Relaxed structures: F-43m InAs(111)A on R-3m Bi2GeTe4(0001)

4 cells of InAs(111)A on 4 of Bi2GeTe4(0001), with [1-10] along [1-210]; the film is strained by +0.7% and +0.7% in the plane and −0.4% along its normal. The learned potential PET-MAD placed the film on the substrate, for up to three pairs of terminations. DFT then relaxed up to 6 Å on each side of the interface, with the rest of the substrate held and the rest of the film rigid, and the same atoms of each slab alone.

The interface (28 As, 16 Bi, 8 Ge, 28 In and 32 Te atoms), relaxed in r2SCAN+rVV10:
112
Lattice="8.6652 0 0 -4.3326 7.5043 0 0 0 64" pbc="T T F"
Te 2.169 1.252 6.943
Te 6.502 1.252 6.943
Te 0.003 5.005 6.943
Te 4.336 5.005 6.943
Bi 0.006 0.002 8.686
Bi 4.338 0.002 8.686
Bi -2.161 3.754 8.686
Bi 2.172 3.754 8.686
Te 0.002 2.503 10.794
Te 4.335 2.503 10.794
Te -2.164 6.255 10.794
Te 2.168 6.255 10.794
Ge 2.166 1.251 12.431
Ge 6.499 1.251 12.431
Ge 0 5.003 12.431
Ge 4.333 5.003 12.431
Te 0 0 14.078
Te 4.333 0 14.078
Te -2.166 3.752 14.078
Te 2.166 3.752 14.078
Bi 0 2.501 16.171
Bi 4.333 2.501 16.171
Bi -2.166 6.254 16.171
Bi 2.166 6.254 16.171
Te 2.166 1.251 17.916
Te 6.499 1.251 17.916
Te 0 5.003 17.916
Te 4.333 5.003 17.916
Te 0 0 21.038
Te 4.333 0 21.038
Te -2.166 3.752 21.038
Te 2.166 3.752 21.038
Bi 0 2.501 22.783
Bi 4.333 2.501 22.783
Bi -2.166 6.254 22.783
Bi 2.166 6.254 22.783
Te 2.166 1.251 24.876
Te 6.499 1.251 24.876
Te 0 5.003 24.876
Te 4.333 5.003 24.876
Ge 0 0 26.523
Ge 4.333 0 26.523
Ge -2.166 3.752 26.523
Ge 2.166 3.752 26.523
Te -2.145 6.222 28.112
Te 2.15 6.235 28.146
Te -0.02 2.417 28.19
Te 4.315 2.493 28.262
Bi 4.332 4.959 30.14
Bi -0.01 5.04 30.18
Bi 2.067 1.238 30.421
Bi 6.516 1.256 30.402
Te 2.227 3.742 31.939
Te 6.457 3.762 31.949
Te -0.014 7.421 32.114
As -0.048 1.285 32.368
Te 4.309 6.318 32.997
In 4.271 2.205 34.268
In -0.045 2.025 35.102
In -2.369 5.929 35.294
In 2.295 5.942 35.299
As -0.034 4.638 35.675
As 2.259 0.962 35.813
As 6.311 0.979 35.818
As 4.297 4.387 36.005
In -0.034 4.566 38.402
In 2.139 0.819 38.46
In 6.457 0.819 38.462
In 4.297 4.554 38.591
As 2.132 3.314 39.347
As 6.464 3.314 39.347
As -0.035 7.067 39.347
As 4.298 7.067 39.347
In 2.132 3.315 41.985
In 6.464 3.315 41.985
In -0.035 7.067 41.985
In 4.298 7.067 41.985
As -0.035 2.064 42.848
As 4.298 2.064 42.848
As -2.201 5.816 42.848
As 2.132 5.816 42.848
In -0.035 2.064 45.485
In 4.298 2.064 45.485
In -2.201 5.816 45.485
In 2.132 5.816 45.485
As 2.132 0.813 46.348
As 6.464 0.813 46.348
As -0.035 4.565 46.348
As 4.298 4.565 46.348
In 2.132 0.813 48.986
In 6.464 0.813 48.986
In -0.035 4.565 48.986
In 4.298 4.565 48.986
As 2.132 3.314 49.848
As 6.464 3.314 49.848
As -0.035 7.067 49.848
As 4.298 7.067 49.848
In 2.146 3.303 52.486
In 6.451 3.303 52.487
In -0.036 7.079 52.486
In 4.297 7.066 52.474
As 4.298 2.059 53.322
As -0.033 2.083 53.36
As -2.183 5.801 53.355
As 2.113 5.801 53.353
In -0.032 1.574 55.947
In -2.618 6.054 55.946
In 2.565 6.065 55.939
In 4.301 2.062 55.954
As 2.191 0.843 57.102
As 6.412 0.843 57.104
As 4.299 4.497 57.107

The strained slab of F-43m InAs(111)A alone (28 As and 28 In atoms), relaxed in r2SCAN+rVV10:
56
Lattice="8.6652 0 0 -4.3326 7.5043 0 0 0 38.4" pbc="T T F"
As 4.262 6.919 7.129
In -0.058 1.649 8.791
In -2.474 5.806 8.791
In 2.333 5.789 8.791
As -0.072 4.417 9.392
In 4.294 1.897 9.825
As 6.484 0.631 10.041
As 2.087 0.653 10.019
As 4.269 4.431 10.02
In -0.062 4.406 12.276
In 2.111 0.66 12.629
In 6.427 0.66 12.644
In 4.269 4.397 12.63
As 2.104 3.156 13.414
As 6.436 3.156 13.414
As -0.063 6.908 13.414
As 4.27 6.908 13.414
In 2.104 3.156 16.051
In 6.436 3.156 16.051
In -0.063 6.908 16.051
In 4.27 6.908 16.051
As -0.063 1.905 16.914
As 4.27 1.905 16.914
As -2.229 5.657 16.914
As 2.104 5.657 16.914
In -0.063 1.905 19.552
In 4.27 1.905 19.552
In -2.229 5.657 19.552
In 2.104 5.657 19.552
As 2.104 0.654 20.414
As 6.436 0.654 20.414
As -0.063 4.406 20.414
As 4.27 4.406 20.414
In 2.104 0.654 23.052
In 6.436 0.654 23.052
In -0.063 4.407 23.052
In 4.27 4.407 23.052
As 2.104 3.156 23.915
As 6.436 3.156 23.915
As -0.063 6.908 23.915
As 4.27 6.908 23.915
In 4.269 6.907 26.54
In 2.118 3.144 26.552
In 6.423 3.144 26.553
In -0.064 6.92 26.552
As -0.061 1.924 27.426
As 4.27 1.9 27.388
As -2.211 5.642 27.421
As 2.085 5.643 27.42
In -0.06 1.415 30.014
In 4.273 1.903 30.02
In -2.646 5.895 30.012
In 2.537 5.906 30.005
As 2.163 0.684 31.168
As 6.384 0.684 31.171
As 4.271 4.339 31.173
